Relaxed point defects in Al3Ga2Cu5O10 (C2/m)

Each is one defect in a periodic cell, named by the atoms that it adds and removes. Nearby atoms may have rearranged, and its site needn't be the most stable one. Unless it was free, the lattice is the bulk crystal's, which may come from another functional.

One interstitial Al atom (Al13Cu20Ga8O40, charge +1), loosely relaxed in r2SCAN:
81
Lattice="10.0322 0 0.0016 -4.1796 -7.2326 5.6739 4.1796 -7.2326 -5.6739" pbc="T T T"
Al 4.175 -7.234 -5.66
Al 9.186 -7.228 -5.64
O 5.794 -7.237 -4.694
O 10.809 -7.23 -4.672
Cu 5.877 -7.273 -2.864
Cu 3.31 -5.788 -2.893
Cu 5.875 -4.262 -2.864
Cu 5.901 -10.242 -2.84
Cu 10.916 -10.134 -2.828
Cu 3.375 -8.721 -2.839
Cu 8.353 -8.602 -2.817
Cu 10.841 -7.212 -2.843
Cu 8.312 -5.788 -2.818
Cu 10.842 -4.322 -2.843
O 3.277 -5.787 -1.059
O 0.773 -13.016 -0.986
O 3.37 -11.505 -0.966
O 0.872 -10.165 -0.974
O 5.889 -10.197 -0.969
O 3.305 -8.695 -0.995
O 8.305 -8.66 -0.956
O 5.919 -7.274 -1.023
O 0.856 -7.221 -1.001
O 8.287 -5.786 -0.967
O 0.836 -4.289 -0.992
O 5.9 -4.244 -1.011
O 8.387 -2.963 -0.957
O 3.39 -2.93 -0.99
O 0.786 -1.46 -0.975
O 5.799 -1.431 -0.971
O 5.736 -13.018 -0.903
O 8.409 -11.458 -0.892
Ga 5.07 -5.769 -0.211
Ga 7.518 -13.001 -0.068
Al 2.488 -7.269 -0.13
Al 2.482 -4.304 -0.141
Ga 2.492 -12.999 -0.012
Al -0.004 -11.572 0.021
Al 5.009 -11.582 0.039
Al 2.503 -10.122 0.01
Al 7.523 -10.121 0.042
Ga -0.003 -8.695 0.015
Ga 5.028 -8.725 -0.033
Al 7.525 -7.231 0.02
Ga 10.005 -5.768 -0.02
Al 7.525 -4.343 0.018
Al -0.006 -2.889 0.014
Al 5.025 -2.868 -0.026
Ga 2.501 -1.459 0.018
Ga 7.52 -1.463 0.041
O 4.103 -7.151 0.925
O 1.811 -5.783 0.936
O 4.115 -4.369 0.916
O 4.186 -13.021 1.015
O 9.247 -13.02 0.964
O 1.637 -11.505 0.97
O 6.649 -11.515 0.994
O 4.144 -10.164 0.994
O 9.184 -10.144 1.011
O 6.725 -8.665 0.993
O 1.744 -8.647 0.96
O 9.153 -7.215 1.007
O 6.705 -5.788 0.951
O 9.172 -4.299 0.995
O 1.656 -2.98 0.958
O 6.639 -2.966 0.99
O 4.229 -1.465 0.997
O 9.269 -1.48 1.005
Al 3.407 -5.762 2.051
Cu -0.803 -10.111 2.84
Cu 6.724 -8.717 2.848
Cu 1.715 -8.609 2.834
Cu 6.568 -5.778 2.822
Cu 4.174 -10.221 2.855
Cu 4.399 -7.718 2.902
Cu -0.873 -7.253 2.853
Cu 1.204 -5.781 2.904
Cu -0.863 -4.285 2.852
Cu 4.412 -3.847 2.927
O -0.797 -7.24 4.697
O 4.245 -7.29 4.755

One interstitial Al atom (Al13Cu20Ga8O40, charge +2, atomic moments summing to 1 μB), loosely relaxed in r2SCAN:
81
Lattice="10.0322 0 0.0016 -4.1796 -7.2326 5.6739 4.1796 -7.2326 -5.6739" pbc="T T T"
Al 4.172 -7.241 -5.616
Al 9.186 -7.236 -5.625
O 5.823 -7.277 -4.645
O 10.802 -7.241 -4.639
Cu 5.854 -10.236 -2.791
Cu 10.862 -10.176 -2.793
Cu 3.348 -8.685 -2.789
Cu 8.422 -8.738 -2.786
Cu 6.131 -7.744 -2.817
Cu 10.808 -7.276 -2.794
Cu 2.791 -5.769 -2.824
Cu 8.348 -5.785 -2.783
Cu 10.812 -4.263 -2.796
Cu 6.091 -3.855 -2.812
Ga 5.017 -5.815 -2.382
O 0.896 -7.221 -0.953
O 0.78 -13.018 -0.892
O 5.783 -13.019 -0.938
O 3.377 -11.508 -0.932
O 8.382 -11.498 -0.925
O 0.857 -10.163 -0.939
O 5.877 -10.165 -0.935
O 3.305 -8.651 -0.931
O 8.296 -8.66 -0.936
O 5.863 -7.164 -0.908
O 3.372 -5.786 -0.904
O 8.287 -5.786 -0.925
O 5.846 -4.354 -0.895
O 0.88 -4.287 -0.943
O 3.39 -2.975 -0.93
O 8.383 -2.96 -0.934
O 0.773 -1.458 -0.94
O 5.794 -1.461 -0.938
Ga 7.503 -13.001 0.006
Al 5.007 -11.573 0.046
Al 2.509 -10.106 0.013
Ga 0.005 -5.764 0.043
Ga 2.511 -1.474 -0.001
Ga 2.51 -12.999 0.061
Al -0.009 -11.564 0.053
Al 7.52 -10.114 0.051
Ga 0.001 -8.689 0.056
Ga 5.01 -8.693 0.07
Al 2.519 -7.231 0.061
Al 7.53 -7.22 0.069
Al 7.535 -4.352 0.07
Al 2.518 -4.341 0.063
Al 0.001 -2.894 0.052
Al 5.012 -2.894 0.063
Ga 7.522 -1.47 0.057
Al 5.026 -5.765 0.278
O 4.227 -13.02 1.038
O 9.199 -13.019 1.021
O 1.657 -11.469 1.014
O 6.643 -11.508 1.023
O 4.149 -10.167 1.03
O 9.162 -10.173 1.034
O 1.736 -8.658 1.028
O 6.736 -8.663 1.022
O 9.151 -7.221 1.037
O 1.741 -5.786 1.016
O 4.176 -4.324 1.042
O 9.17 -4.29 1.029
O 1.651 -2.962 1.025
O 6.653 -2.967 1.019
O 4.234 -1.464 1.031
O 9.252 -1.453 1.036
O 4.156 -7.189 1.055
O 6.699 -5.787 1.054
Cu -0.835 -10.159 2.886
Cu 4.236 -10.107 2.885
Cu 6.677 -8.669 2.882
Cu 1.67 -8.595 2.883
Cu -0.831 -7.204 2.882
Cu 4.18 -7.236 2.904
Cu 1.665 -5.784 2.878
Cu 6.697 -5.786 2.924
Cu -0.833 -4.323 2.886
Cu 4.186 -4.303 2.903
O -0.783 -7.231 4.727
O 4.221 -7.247 4.74

O in place of one Cu atom (Al12Cu19Ga8O41, charge -3), loosely relaxed in r2SCAN:
80
Lattice="10.0322 0 0.0016 -4.1796 -7.2326 5.6739 4.1796 -7.2326 -5.6739" pbc="T T T"
Al 4.196 -7.234 -5.671
O 5.81 -7.233 -4.709
O 10.816 -7.233 -4.709
Cu 5.908 -10.191 -2.86
Cu 8.406 -8.753 -2.866
Cu 5.852 -7.229 -2.875
Cu 10.91 -7.234 -2.867
Cu 8.402 -5.716 -2.865
Cu 5.905 -4.275 -2.862
Cu 10.875 -10.2 -2.841
Cu 3.317 -8.673 -2.824
Cu 3.311 -5.79 -2.824
Cu 10.87 -4.272 -2.842
O 8.416 -8.859 -1.066
O 5.775 -7.232 -1.074
O 8.414 -5.605 -1.065
O 5.826 -13.02 -0.999
O 8.409 -11.559 -0.969
O 3.398 -11.503 -0.996
O 0.91 -10.184 -0.965
O 5.898 -10.219 -1.016
O 3.298 -8.684 -0.98
O 0.967 -7.232 -1.038
O 3.299 -5.779 -0.979
O 0.908 -4.281 -0.966
O 5.898 -4.248 -1.017
O 3.397 -2.963 -0.993
O 8.408 -2.907 -0.968
O 5.824 -1.447 -1
O 0.738 -12.952 -0.891
O 0.739 -1.514 -0.89
Ga 2.534 -13.038 -0.108
Al 7.561 -10.124 -0.073
Ga 5.071 -8.679 -0.082
Ga 10.029 -8.677 -0.074
Ga 5.071 -5.786 -0.08
Ga 10.028 -5.79 -0.073
Al 7.558 -4.344 -0.069
Ga 2.533 -1.427 -0.108
Ga 7.536 -13.003 -0.004
Al 0.018 -11.561 0.044
Al 5.036 -11.576 -0.013
Al 2.536 -10.12 0.006
Al 2.539 -7.233 0.01
Al 2.533 -4.347 0.007
Al 0.019 -2.904 0.045
Al 5.036 -2.889 -0.012
Ga 7.534 -1.463 -0.003
O 4.185 -10.17 0.947
O 6.736 -8.792 0.942
O -0.682 -7.233 0.939
O 4.183 -4.294 0.945
O 4.271 -12.99 0.967
O 9.233 -13.033 1.013
O 1.693 -11.515 0.973
O 6.676 -11.526 0.952
O 9.186 -10.195 0.984
O 1.765 -8.681 0.97
O 4.171 -7.232 0.98
O 1.765 -5.788 0.97
O 6.733 -5.678 0.952
O 9.184 -4.271 0.982
O 1.692 -2.956 0.977
O 6.676 -2.941 0.954
O 4.267 -1.476 0.968
O 9.232 -1.435 1.014
Al 7.638 -7.235 1.201
Cu -0.838 -10.214 2.829
Cu 4.248 -10.132 2.825
Cu 1.734 -8.698 2.821
Cu 4.215 -7.23 2.833
Cu 1.741 -5.772 2.821
Cu 4.257 -4.33 2.823
Cu -0.839 -4.243 2.827
Cu 6.538 -8.956 2.898
O 7.495 -7.239 2.88
Cu 6.531 -5.525 2.9
O -0.718 -7.232 4.736
O 4.249 -7.233 4.693
Al 0.831 -7.233 5.652

O in place of one Cu atom (Al12Cu19Ga8O41, charge -2, atomic moments summing to 1 μB), loosely relaxed in r2SCAN:
80
Lattice="10.0322 0 0.0016 -4.1796 -7.2326 5.6739 4.1796 -7.2326 -5.6739" pbc="T T T"
O 5.81 -7.233 -4.687
O 10.82 -7.234 -4.705
Cu 5.901 -10.193 -2.86
Cu 8.409 -8.725 -2.853
Cu 10.898 -7.236 -2.859
Cu 8.404 -5.743 -2.853
Cu 5.896 -4.276 -2.86
Cu 10.89 -10.145 -2.841
Cu 3.344 -8.66 -2.834
Cu 5.879 -7.231 -2.839
Cu 3.34 -5.803 -2.834
Cu 10.885 -4.323 -2.84
O 5.826 -13.023 -1.001
O 8.422 -11.565 -0.983
O 3.403 -11.501 -0.99
O 0.906 -10.181 -0.974
O 5.902 -10.224 -1.017
O 8.407 -8.842 -1.046
O 3.306 -8.683 -0.987
O 0.948 -7.232 -1.024
O 5.839 -7.233 -1.016
O 3.305 -5.783 -0.987
O 8.406 -5.625 -1.046
O 0.906 -4.283 -0.973
O 5.903 -4.242 -1.017
O 3.403 -2.964 -0.99
O 8.421 -2.899 -0.984
O 5.825 -1.443 -1.001
O 0.767 -12.95 -0.91
O 0.77 -1.517 -0.908
Ga 2.542 -13.032 -0.074
Al 7.568 -10.142 -0.078
Ga 5.067 -8.689 -0.078
Ga 5.066 -5.778 -0.077
Al 7.569 -4.324 -0.077
Ga 2.543 -1.433 -0.073
Ga 7.541 -13.013 -0.004
Al 0.03 -11.565 0.043
Al 5.042 -11.582 -0.011
Al 2.535 -10.117 -0.001
Ga 10.019 -8.671 -0.042
Al 2.538 -7.234 0.004
Ga 10.019 -5.795 -0.043
Al 2.536 -4.349 0
Al 0.028 -2.901 0.044
Al 5.041 -2.885 -0.011
Ga 7.541 -1.453 -0.005
O 4.271 -12.997 0.971
O 9.249 -13.034 0.999
O 1.697 -11.51 0.975
O 6.685 -11.54 0.96
O 4.189 -10.172 0.955
O 9.192 -10.208 0.987
O 6.74 -8.846 0.96
O 1.759 -8.681 0.965
O 4.17 -7.233 0.979
O 9.302 -7.233 0.991
O 1.759 -5.788 0.964
O 6.737 -5.62 0.962
O 4.189 -4.295 0.955
O 9.19 -4.26 0.986
O 1.694 -2.959 0.977
O 6.685 -2.927 0.959
O 4.27 -1.469 0.972
O 9.249 -1.433 1
Al 7.563 -7.233 1.081
Cu -0.808 -10.237 2.834
Cu 4.216 -10.142 2.822
Cu 1.73 -8.691 2.818
Cu 4.176 -7.229 2.83
O 7.192 -7.236 2.779
Cu 1.739 -5.778 2.817
Cu 4.221 -4.322 2.822
Cu -0.812 -4.229 2.833
Cu 6.601 -9.019 2.893
Cu 6.596 -5.451 2.892
O -0.749 -7.233 4.717
O 4.26 -7.232 4.684
Al 0.825 -7.233 5.637
Al -4.149 -7.233 5.667

O in place of one Ga atom (Al12Cu20Ga7O41, charge +1), loosely relaxed in r2SCAN:
80
Lattice="10.0322 0 0.0016 -4.1796 -7.2326 5.6739 4.1796 -7.2326 -5.6739" pbc="T T T"
O 5.804 -7.227 -4.698
O 10.811 -7.229 -4.685
Cu 8.167 -8.681 -2.882
Cu 10.95 -7.118 -2.855
Cu 5.841 -10.162 -2.836
Cu 10.835 -10.119 -2.782
Cu 3.365 -8.682 -2.828
Cu 5.856 -7.231 -2.845
Cu 3.343 -5.796 -2.83
Cu 8.345 -5.782 -2.848
Cu 5.866 -4.305 -2.83
Cu 10.861 -4.307 -2.84
O 8.102 -8.701 -1.106
O 0.998 -7.127 -1.081
O 0.765 -12.992 -0.983
O 5.785 -13.024 -0.99
O 3.343 -11.495 -0.979
O 8.384 -11.516 -0.979
O 5.851 -10.199 -0.983
O 3.296 -8.675 -0.979
O 5.885 -7.219 -1
O 3.317 -5.773 -0.974
O 8.317 -5.801 -0.994
O 0.873 -4.277 -0.984
O 5.901 -4.276 -0.969
O 3.381 -2.956 -0.974
O 8.392 -2.957 -0.965
O 5.812 -1.454 -0.962
O 0.773 -1.444 -0.99
O 0.845 -10.142 -0.949
Al 10.028 -14.456 -0.001
Ga 2.49 -12.985 -0.022
Ga 7.517 -12.994 -0.008
Al 4.998 -11.575 -0.003
Al 10.005 -11.526 0.035
Al 2.48 -10.074 0.041
Al 7.531 -10.107 -0.009
Ga 5.016 -8.698 0
O 10.036 -8.724 -0.012
Al 7.551 -7.278 -0.038
Al 2.506 -7.245 0.016
Ga 5.036 -5.768 0.006
Ga 10.051 -5.834 -0.028
Al 2.511 -4.352 0.01
Al 7.542 -4.361 0.016
Al 0.004 -2.906 0.003
Al 5.024 -2.893 0.013
Ga 2.501 -1.46 -0.03
Ga 7.531 -1.473 0.032
O 4.213 -13.029 0.969
O 9.241 -13.037 0.989
O 1.624 -11.498 0.99
O 6.632 -11.531 0.977
O 4.161 -10.195 0.991
O 6.737 -8.682 0.982
O 9.165 -7.283 0.955
O 4.166 -7.216 0.996
O 1.733 -5.784 0.985
O 6.773 -5.807 0.982
O 4.159 -4.279 0.99
O 9.182 -4.312 0.981
O 6.661 -2.954 1.02
O 1.646 -2.945 0.979
O 9.259 -1.451 0.992
O 4.222 -1.438 0.962
O 9.054 -10.3 1.076
O 1.926 -8.649 1.105
Cu 4.178 -10.163 2.845
Cu 6.668 -8.677 2.83
Cu -0.804 -7.29 2.78
Cu 4.191 -7.236 2.839
Cu 1.661 -5.778 2.833
Cu 6.698 -5.772 2.837
Cu -0.845 -4.312 2.837
Cu 4.187 -4.306 2.843
Cu -0.921 -10.288 2.859
Cu 1.867 -8.68 2.881
O -0.79 -7.234 4.642
O 4.223 -7.241 4.687
Al 0.828 -7.23 5.661

O in place of one Ga atom (Al12Cu20Ga7O41, charge -1), relaxed in r2SCAN:
80
Lattice="10.0322 0 0.0016 -4.1796 -7.2326 5.6739 4.1796 -7.2326 -5.6739" pbc="T T T"
O 5.806 -7.255 -4.705
O 10.816 -7.238 -4.703
Cu 5.851 -10.151 -2.851
Cu 10.889 -10.195 -2.852
Cu 3.37 -8.685 -2.87
Cu 8.341 -8.681 -2.862
Cu 5.848 -7.257 -2.854
Cu 3.331 -5.796 -2.857
Cu 8.348 -5.8 -2.868
Cu 5.882 -4.355 -2.86
Cu 10.858 -4.307 -2.857
Cu 10.874 -7.227 -2.848
O 0.952 -10.333 -1.063
O 8.149 -8.677 -1.064
O 0.971 -7.116 -1.067
O 0.773 -13.058 -1.006
O 5.804 -13.037 -1.008
O 3.399 -11.541 -1.008
O 8.381 -11.546 -1.027
O 5.868 -10.204 -0.999
O 3.314 -8.681 -1.031
O 5.877 -7.217 -1.009
O 3.31 -5.769 -1.003
O 8.283 -5.767 -1.03
O 0.861 -4.272 -1.001
O 5.882 -4.265 -1.011
O 3.353 -2.994 -1.002
O 8.386 -2.948 -1.011
O 0.779 -1.457 -1.015
O 5.842 -1.452 -1.002
Al 7.565 -7.279 -0.054
Ga 2.493 -12.984 -0.008
Ga 7.539 -12.988 0.002
Al 5.018 -11.578 -0.024
Al 10.037 -11.501 -0.044
Al 2.44 -10.09 -0.047
Al 7.587 -10.077 -0.045
Ga 5.009 -8.706 -0.018
Al 2.453 -7.273 -0.029
Ga 10.033 -5.876 -0.05
Ga 5.012 -5.77 -0.026
Al 2.493 -4.368 -0.01
Al 7.529 -4.359 -0.015
Al 5.02 -2.894 -0.03
Al 10.033 -2.91 -0.024
Ga 2.51 -1.471 -0.04
Ga 7.533 -1.466 -0.001
O 9.258 -1.457 0.949
O 4.24 -1.446 0.93
O 9.257 -13.077 0.963
O 4.238 -13.037 0.956
O 1.645 -11.537 0.972
O 6.625 -11.543 0.96
O 9.036 -10.414 1.013
O 4.163 -10.216 0.954
O 1.971 -8.688 1.012
O 6.72 -8.683 0.972
O 4.15 -7.209 0.966
O 8.997 -7.007 1.029
O 1.737 -5.777 0.979
O 6.694 -5.753 0.955
O 4.144 -4.263 0.959
O 9.165 -4.258 0.954
O 1.643 -2.946 0.96
O 6.656 -2.946 0.96
O -0.036 -8.686 2.715
Cu -0.904 -10.302 2.796
Cu 4.154 -10.174 2.804
Cu 1.805 -8.704 2.796
Cu 6.62 -8.687 2.807
Cu 4.177 -7.235 2.807
Cu -0.925 -7.082 2.805
Cu 6.678 -5.773 2.81
Cu 1.71 -5.737 2.82
Cu -0.844 -4.32 2.811
Cu 4.184 -4.314 2.807
O -0.814 -7.196 4.666
O 4.224 -7.246 4.654
Al 0.841 -7.232 5.642
Al 5.855 -7.238 5.649

O in place of one Ga atom (Al12Cu20Ga7O41, charge -3, atomic moments summing to 1.9 μB), relaxed in r2SCAN:
80
Lattice="10.0322 0 0.0016 -4.1796 -7.2326 5.6739 4.1796 -7.2326 -5.6739" pbc="T T T"
O 5.794 -7.259 -4.704
O 10.815 -7.231 -4.699
Cu 5.846 -10.157 -2.851
Cu 10.874 -10.19 -2.851
Cu 3.374 -8.687 -2.877
Cu 8.342 -8.682 -2.863
Cu 5.841 -7.252 -2.855
Cu 3.333 -5.794 -2.859
Cu 8.348 -5.775 -2.873
Cu 5.867 -4.33 -2.859
Cu 10.864 -4.316 -2.858
Cu 10.878 -7.217 -2.85
O 0.95 -10.329 -1.061
O 8.144 -8.678 -1.068
O 0.979 -7.112 -1.068
O 0.77 -13.056 -1.002
O 5.799 -13.041 -1.005
O 8.373 -11.56 -1.039
O 3.398 -11.53 -0.999
O 5.875 -10.208 -1
O 3.334 -8.681 -1.043
O 5.882 -7.215 -1.011
O 3.314 -5.774 -0.996
O 8.273 -5.753 -1.041
O 0.857 -4.276 -0.993
O 5.88 -4.259 -1.007
O 3.342 -3.002 -0.967
O 8.387 -2.945 -1.006
O 0.777 -1.458 -1.011
O 5.853 -1.446 -0.968
Al 7.573 -7.274 -0.057
Ga 2.515 -1.47 -0.052
Ga 2.489 -12.98 -0.011
Ga 7.537 -12.989 0
Al 5.017 -11.578 -0.025
Al 10.029 -11.495 -0.044
Al 2.439 -10.08 -0.046
Al 7.595 -10.082 -0.044
Ga 5.016 -8.708 -0.021
Al 2.458 -7.28 -0.03
Ga 10.028 -5.885 -0.045
Ga 5.014 -5.77 -0.024
Al 2.493 -4.369 -0.008
Al 7.53 -4.357 -0.016
Al 5.013 -2.888 -0.035
Al 10.03 -2.914 -0.024
Ga 7.529 -1.465 0
O 4.173 -10.213 0.947
O 6.694 -5.751 0.943
O 9.16 -4.255 0.947
O 9.255 -1.457 0.945
O 4.239 -1.448 0.938
O 9.253 -13.083 0.955
O 4.24 -13.03 0.957
O 1.644 -11.538 0.97
O 6.619 -11.548 0.951
O 9.025 -10.426 0.991
O 1.988 -8.685 0.993
O 6.721 -8.683 0.963
O 4.161 -7.213 0.957
O 8.992 -7.007 1.004
O 1.741 -5.777 0.973
O 4.151 -4.273 0.96
O 6.655 -2.953 0.96
O 1.632 -2.945 0.961
Cu -0.922 -10.317 2.801
Cu 4.163 -10.151 2.803
O -0.029 -8.694 2.774
Cu 1.828 -8.693 2.802
Cu 6.648 -8.686 2.804
Cu 4.174 -7.258 2.804
Cu -0.936 -7.071 2.809
Cu 1.693 -5.761 2.816
Cu 6.698 -5.78 2.807
Cu -0.849 -4.334 2.81
Cu 4.184 -4.329 2.801
O -0.821 -7.181 4.701
O 4.227 -7.247 4.658
Al 0.835 -7.234 5.64
Al 5.853 -7.236 5.646

O in place of one Ga atom (Al12Cu20Ga7O41, charge -5), relaxed in r2SCAN:
80
Lattice="10.0322 0 0.0016 -4.1796 -7.2326 5.6739 4.1796 -7.2326 -5.6739" pbc="T T T"
O 5.788 -7.266 -4.706
O 10.816 -7.221 -4.692
Cu 5.835 -10.161 -2.856
Cu 10.882 -10.211 -2.854
Cu 3.386 -8.686 -2.883
Cu 8.328 -8.686 -2.872
Cu 5.835 -7.262 -2.863
Cu 10.896 -7.182 -2.853
Cu 3.315 -5.714 -2.854
Cu 8.358 -5.728 -2.876
Cu 10.93 -4.294 -2.86
Cu 5.818 -4.233 -2.86
O 8.368 -11.57 -1.056
O 0.952 -10.328 -1.064
O 3.346 -8.681 -1.055
O 8.144 -8.678 -1.078
O 0.984 -7.112 -1.071
O 8.266 -5.744 -1.053
O 0.764 -13.047 -0.986
O 5.796 -13.041 -0.997
O 3.4 -11.514 -0.981
O 5.881 -10.206 -1.008
O 5.89 -7.216 -1.021
O 3.316 -5.789 -0.975
O 0.845 -4.289 -0.973
O 5.877 -4.255 -1.002
O 8.39 -2.948 -0.994
O 0.773 -1.46 -1.008
O 3.324 -3.032 -0.932
O 5.868 -1.44 -0.934
Al 7.58 -7.268 -0.061
Ga 2.522 -1.469 -0.097
Ga 2.486 -12.97 -0.002
Ga 7.538 -12.988 -0.003
Al 5.019 -11.574 -0.023
Al 10.025 -11.497 -0.047
Al 2.445 -10.073 -0.048
Al 7.599 -10.087 -0.048
Ga 5.021 -8.706 -0.02
Al 2.467 -7.283 -0.031
Ga 10.026 -5.885 -0.044
Ga 5.018 -5.771 -0.027
Al 2.489 -4.378 0.001
Al 7.53 -4.356 -0.018
Al 5.005 -2.885 -0.05
Al 10.026 -2.919 -0.021
Ga 7.529 -1.466 -0.004
O 9.25 -13.091 0.95
O 6.618 -11.544 0.933
O 4.187 -10.206 0.936
O 6.729 -8.679 0.944
O 4.176 -7.217 0.946
O 6.694 -5.753 0.929
O 9.153 -4.251 0.946
O 9.253 -1.458 0.942
O 4.233 -1.448 0.936
O 4.247 -13.02 0.963
O 1.644 -11.528 0.964
O 9.021 -10.437 0.964
O 1.994 -8.68 0.968
O 8.998 -7.01 0.981
O 1.74 -5.784 0.972
O 4.158 -4.284 0.965
O 6.652 -2.961 0.965
O 1.622 -2.945 0.964
Cu -0.939 -10.357 2.803
Cu 4.112 -10.092 2.802
Cu 1.83 -8.676 2.801
Cu 6.723 -8.686 2.798
Cu 4.11 -7.323 2.805
Cu -0.93 -7.055 2.81
Cu 1.648 -5.842 2.818
Cu 6.771 -5.81 2.809
Cu -0.859 -4.411 2.817
Cu 4.19 -4.363 2.795
O -0.053 -8.712 2.876
O 4.232 -7.247 4.67
O -0.828 -7.148 4.731
Al 0.833 -7.234 5.633
Al 5.852 -7.235 5.645

O in place of one Ga atom (Al12Cu20Ga7O41, charge -2, atomic moments summing to 1 μB), relaxed in r2SCAN:
80
Lattice="10.0322 0 0.0016 -4.1796 -7.2326 5.6739 4.1796 -7.2326 -5.6739" pbc="T T T"
O 5.804 -7.258 -4.706
O 10.817 -7.239 -4.704
Cu 5.859 -10.152 -2.852
Cu 10.875 -10.187 -2.854
Cu 3.369 -8.687 -2.874
Cu 8.344 -8.678 -2.86
Cu 5.85 -7.258 -2.855
Cu 10.875 -7.225 -2.851
Cu 3.335 -5.802 -2.858
Cu 8.351 -5.791 -2.869
Cu 5.879 -4.347 -2.858
Cu 10.865 -4.322 -2.858
O 0.953 -10.336 -1.066
O 8.155 -8.677 -1.06
O 0.974 -7.112 -1.068
O 0.776 -13.061 -1.005
O 5.805 -13.04 -1.007
O 8.379 -11.556 -1.032
O 3.401 -11.535 -1.004
O 5.877 -10.208 -0.999
O 3.325 -8.683 -1.037
O 5.883 -7.218 -1.01
O 3.314 -5.774 -0.998
O 8.28 -5.761 -1.033
O 0.863 -4.273 -0.998
O 5.883 -4.265 -1.008
O 3.357 -3.003 -0.982
O 8.387 -2.947 -1.011
O 0.782 -1.457 -1.015
O 5.836 -1.452 -0.987
Al 7.572 -7.277 -0.053
Ga 10.034 -5.876 -0.05
Ga 2.492 -12.978 -0.002
Ga 7.54 -12.991 0.001
Al 5.021 -11.577 -0.025
Al 10.035 -11.502 -0.048
Al 2.438 -10.084 -0.049
Al 7.6 -10.081 -0.042
Ga 5.016 -8.709 -0.023
Al 2.451 -7.282 -0.029
Ga 5.013 -5.775 -0.025
Al 2.497 -4.371 -0.007
Al 7.531 -4.358 -0.015
Al 5.017 -2.895 -0.026
Al 10.034 -2.911 -0.026
Ga 2.516 -1.473 -0.049
Ga 7.53 -1.468 -0.004
O 4.167 -10.214 0.946
O 9.165 -4.253 0.95
O 9.258 -1.458 0.945
O 4.237 -1.446 0.935
O 9.257 -13.086 0.957
O 4.241 -13.032 0.957
O 1.645 -11.537 0.973
O 6.627 -11.546 0.955
O 9.043 -10.428 1.003
O 1.966 -8.691 1.001
O 6.725 -8.684 0.968
O 4.152 -7.219 0.96
O 8.995 -6.99 1.028
O 1.74 -5.779 0.976
O 6.694 -5.754 0.951
O 4.151 -4.274 0.962
O 6.656 -2.95 0.957
O 1.641 -2.946 0.958
O -0.114 -8.651 2.743
Cu -0.884 -10.323 2.8
Cu 4.164 -10.166 2.801
Cu 1.747 -8.708 2.792
Cu 6.628 -8.69 2.804
Cu 4.174 -7.249 2.803
Cu -0.938 -7.029 2.817
Cu 6.681 -5.768 2.809
Cu 1.71 -5.745 2.819
Cu -0.846 -4.311 2.811
Cu 4.185 -4.318 2.806
O 4.225 -7.25 4.652
O -0.817 -7.177 4.687
Al 0.84 -7.232 5.644
Al 5.856 -7.241 5.646

O in place of one Ga atom (Al12Cu20Ga7O41, charge -4, atomic moments summing to 1 μB), relaxed in r2SCAN:
80
Lattice="10.0322 0 0.0016 -4.1796 -7.2326 5.6739 4.1796 -7.2326 -5.6739" pbc="T T T"
O 5.798 -7.263 -4.708
O 10.818 -7.229 -4.695
Cu 5.851 -10.159 -2.858
Cu 10.881 -10.198 -2.855
Cu 3.38 -8.688 -2.882
Cu 8.337 -8.685 -2.865
Cu 5.848 -7.259 -2.862
Cu 10.889 -7.203 -2.853
Cu 3.338 -5.781 -2.857
Cu 8.351 -5.751 -2.872
Cu 5.848 -4.284 -2.859
Cu 10.866 -4.308 -2.858
O 0.957 -10.335 -1.067
O 3.344 -8.681 -1.052
O 8.16 -8.678 -1.067
O 0.985 -7.106 -1.073
O 0.773 -13.055 -0.996
O 5.804 -13.037 -0.999
O 8.376 -11.565 -1.043
O 3.404 -11.519 -0.992
O 5.888 -10.208 -1.005
O 5.896 -7.216 -1.017
O 3.318 -5.785 -0.987
O 8.272 -5.746 -1.046
O 0.858 -4.277 -0.987
O 5.882 -4.261 -1.003
O 8.39 -2.944 -1
O 0.782 -1.458 -1.012
O 5.84 -1.444 -0.952
O 3.348 -3.034 -0.947
Al 7.588 -7.271 -0.053
Ga 2.527 -1.469 -0.093
Ga 2.494 -12.971 -0.001
Ga 7.541 -12.991 -0.001
Al 5.024 -11.572 -0.024
Al 10.036 -11.502 -0.05
Al 2.444 -10.072 -0.046
Al 7.61 -10.083 -0.04
Ga 5.027 -8.707 -0.025
Al 2.461 -7.289 -0.028
Ga 10.034 -5.877 -0.049
Ga 5.019 -5.776 -0.023
Al 2.498 -4.376 0.002
Al 7.532 -4.354 -0.018
Al 5.014 -2.891 -0.035
Al 10.031 -2.91 -0.025
Ga 7.523 -1.466 -0.016
O 6.627 -11.544 0.948
O 4.181 -10.205 0.935
O 4.168 -7.222 0.946
O 6.699 -5.753 0.939
O 9.162 -4.247 0.944
O 9.255 -1.457 0.942
O 4.233 -1.449 0.938
O 9.256 -13.094 0.953
O 4.251 -13.018 0.966
O 1.649 -11.534 0.966
O 9.038 -10.446 0.981
O 1.968 -8.685 0.974
O 6.734 -8.68 0.953
O 9.006 -6.987 0.999
O 1.744 -5.78 0.972
O 4.16 -4.285 0.97
O 6.656 -2.956 0.962
O 1.634 -2.943 0.957
Cu -0.911 -10.391 2.806
Cu 4.116 -10.1 2.799
O -0.206 -8.7 2.839
Cu 1.747 -8.69 2.795
Cu 6.679 -8.683 2.799
Cu 4.114 -7.311 2.802
Cu -0.925 -7.005 2.817
Cu 1.677 -5.806 2.819
Cu 6.706 -5.785 2.807
Cu 4.19 -4.352 2.803
Cu -0.843 -4.348 2.81
O 4.231 -7.247 4.665
O -0.812 -7.147 4.722
Al 0.839 -7.231 5.643
Al 5.857 -7.24 5.644
